Relaxed point defects in HgBaO2 (R-3m)

Each is one defect in a periodic cell, named by the atoms that it adds and removes. Nearby atoms may have rearranged, and its site needn't be the most stable one. Unless it was free, the lattice is the bulk crystal's, which may come from another functional.

One Ba vacancy (Ba11Hg12O24, charge -2), relaxed in r2SCAN:
47
Lattice="-8.2516 2.382 -6.4672 -2.0629 -8.3371 -6.4672 -10.3145 1.191 6.4672" pbc="T T T"
O -10.342 -5.98 -10.862
Ba -10.301 -3.595 -9.706
O -12.333 -4.786 -8.542
O -8.22 -4.748 -8.545
O -10.364 -1.233 -8.461
O -16.021 -4.997 -8.277
Hg -12.585 -4.675 -6.587
Hg -8.035 -4.646 -6.585
Hg -10.332 -1.196 -6.492
Hg -6.17 -1.194 -6.451
Hg -16.29 -4.865 -6.35
Hg -14.396 -1.168 -6.445
Hg -8.464 2.253 -6.354
O -12.855 -4.543 -4.661
O -7.821 -4.526 -4.654
O -4.063 -4.749 -4.484
O -14.367 -1.154 -4.475
O -10.304 -1.184 -4.522
O -6.138 -1.156 -4.481
O -16.544 -4.752 -4.396
Ba -6.205 -5.947 -3.259
Ba -16.447 -2.355 -3.294
Ba -8.251 -2.41 -3.26
Ba -14.419 -5.969 -3.213
Ba -12.343 -2.449 -3.241
Ba -4.126 -2.387 -3.238
Ba -14.475 1.249 -3.235
Ba -10.366 1.154 -3.179
Ba -6.198 1.204 -3.234
O -8.247 0.045 -2.072
O -14.457 -3.573 -1.955
O -6.172 -3.563 -1.954
O -16.511 -0.015 -1.953
O -12.448 -0.044 -1.999
O -4.183 -0.025 -1.989
O -10.277 -3.046 -1.817
Hg -8.272 -0.232 -0.118
Hg -14.43 -3.561 0.014
Hg -12.42 -0.03 -0.029
Hg -4.133 -0.02 -0.02
Hg -10.291 -3.349 0.109
O -8.286 -0.533 1.809
O -12.393 -0.018 1.947
O -4.106 -0.008 1.95
O -10.315 -3.629 2.063
Ba -10.311 -1.176 3.25
O -10.743 0.939 4.649

One Hg vacancy (Ba12Hg11O24, charge -2), relaxed in r2SCAN:
47
Lattice="-8.2516 2.382 -6.4672 -2.0629 -8.3371 -6.4672 -10.3145 1.191 6.4672" pbc="T T T"
O -10.305 -5.953 -10.71
Ba -10.302 -3.652 -9.829
O -16.484 -4.773 -8.455
O -8.185 -4.723 -8.46
O -12.44 -4.708 -8.441
O -10.366 -1.214 -8.427
Hg -16.473 -4.751 -6.479
Hg -12.418 -4.692 -6.47
Hg -8.211 -4.743 -6.49
Hg -4.151 -4.718 -6.467
Hg -10.34 -1.207 -6.46
O -8.25 -4.768 -4.517
O -16.448 -4.739 -4.512
O -12.39 -4.685 -4.498
O -4.178 -4.736 -4.496
O -6.187 -1.258 -4.499
O -14.395 -1.17 -4.497
O -10.313 -1.219 -4.485
Ba -6.25 1.238 -3.364
Ba -6.213 -5.959 -3.259
Ba -16.491 -2.378 -3.274
Ba -8.267 -2.402 -3.261
Ba -10.214 1.249 -3.314
Ba -10.416 -6.015 -3.16
Ba -12.359 -2.363 -3.209
Ba -4.136 -2.387 -3.194
Ba -14.414 1.196 -3.209
Ba -14.375 -6.004 -3.107
O -6.232 -3.594 -1.972
O -14.44 -3.507 -1.97
O -10.314 -3.547 -1.987
O -8.238 -0.078 -1.976
O -16.449 -0.028 -1.973
O -12.375 0.004 -1.955
O -4.177 -0.025 -1.956
Hg -10.286 -3.559 -0.012
Hg -6.188 -3.573 -0.001
Hg -8.209 -0.073 -0.004
Hg -16.476 -0.047 -0.002
Hg -12.415 -0.022 0.017
Hg -4.154 -0.012 0.011
O -10.259 -3.551 1.955
O -8.185 -0.058 1.967
O -12.444 -0.042 1.987
O -4.145 0.01 1.986
Ba -10.324 -1.111 3.356
O -10.321 1.188 4.238

One interstitial Ba atom (Ba13Hg12O24, charge +2), loosely relaxed in r2SCAN:
49
Lattice="-8.2516 2.382 -6.4672 -2.0629 -8.3371 -6.4672 -10.3145 1.191 6.4672" pbc="T T T"
O -10.301 -5.949 -10.941
Ba -10.314 -3.591 -9.666
O -12.31 -4.84 -8.361
O -8.327 -4.801 -8.362
O -10.175 -1.207 -8.366
O -16.581 -4.976 -8.334
Hg -8.639 -4.992 -6.425
Hg -16.585 -4.879 -6.362
Hg -12.247 -4.847 -6.389
Hg -10.15 -1.228 -6.397
Hg -8.313 2.347 -6.445
Ba -6.19 -3.577 -4.97
O -14.507 -1.238 -4.779
O -4.006 -4.784 -4.586
O -6.147 -1.082 -4.584
O -12.259 -4.809 -4.427
O -8.355 -4.837 -4.432
O -16.536 -4.736 -4.403
O -10.187 -1.233 -4.428
Ba -12.425 -2.35 -3.396
Ba -14.438 1.131 -3.395
Ba -14.405 -5.941 -3.325
Ba -10.303 1.198 -3.259
Ba -16.509 -2.388 -3.217
Ba -6.205 1.204 -3.198
Ba -10.363 -5.985 -3.009
Ba -3.825 -2.202 -2.899
Ba -6.237 -6.251 -2.818
Ba -8.524 -2.273 -2.813
O -6.156 -3.554 -2.298
O -14.33 -3.596 -2.053
O -16.475 0.105 -2.052
O -12.41 -0.014 -2.05
O -10.537 -3.527 -1.869
O -8.288 0.102 -1.894
O -4.072 0.14 -1.898
Hg -6.196 -3.58 -0.276
Hg -14.062 -3.74 -0.109
Hg -12.431 -0.03 -0.073
Hg -16.462 0.407 -0.108
Hg -10.453 -3.586 0.103
Hg -8.26 0.152 0.078
Hg -4.077 0.16 0.071
O -12.44 -0.038 1.909
O -8.231 0.115 2.039
O -4.097 0.119 2.04
O -10.304 -3.623 2.062
Ba -10.288 -1.17 3.141
O -10.446 1.116 4.517

One interstitial Hg atom (Ba12Hg13O24, charge +2), relaxed in r2SCAN:
49
Lattice="-8.2516 2.382 -6.4672 -2.0629 -8.3371 -6.4672 -10.3145 1.191 6.4672" pbc="T T T"
O -10.304 -5.954 -10.984
Ba -10.345 -3.575 -9.739
O -8.366 -4.827 -8.494
O -16.589 -4.886 -8.39
O -12.286 -4.819 -8.396
O -10.186 -1.244 -8.385
Hg -8.345 -4.821 -6.536
Hg -16.583 -4.854 -6.417
Hg -12.261 -4.81 -6.423
Hg -10.18 -1.251 -6.41
Hg -6.19 -3.579 -4.762
O -14.492 -1.227 -4.634
O -16.533 -4.794 -4.452
O -12.286 -4.772 -4.459
O -8.101 -4.685 -4.531
O -4.265 -4.671 -4.534
O -6.174 -1.365 -4.532
O -10.219 -1.232 -4.441
Ba -14.403 -5.94 -3.3
Ba -16.529 -2.399 -3.292
Ba -12.411 -2.349 -3.319
Ba -14.431 1.144 -3.319
Ba -10.31 1.194 -3.264
Ba -6.206 1.166 -3.269
Ba -10.323 -5.96 -3.148
Ba -6.202 -6.19 -2.867
Ba -8.458 -2.278 -2.868
Ba -3.888 -2.242 -2.899
O -6.166 -3.56 -2.135
O -14.41 -3.574 -2.032
O -16.494 0.029 -2.03
O -12.384 0.002 -1.998
O -10.465 -3.579 -1.923
O -8.259 0.107 -1.931
O -4.111 0.146 -1.915
Hg -14.375 -3.593 -0.079
Hg -6.199 -3.582 -0.134
Hg -16.491 0.062 -0.078
Hg -10.43 -3.595 0.049
Hg -12.411 -0.018 -0.022
Hg -8.235 0.121 0.043
Hg -4.111 0.146 0.059
O -10.35 -3.589 2.014
O -12.431 -0.034 1.96
O -8.212 0.078 2.007
O -4.112 0.096 2.028
Ba -10.285 -1.167 3.165
O -10.329 1.185 4.468
Hg -10.316 1.189 6.443
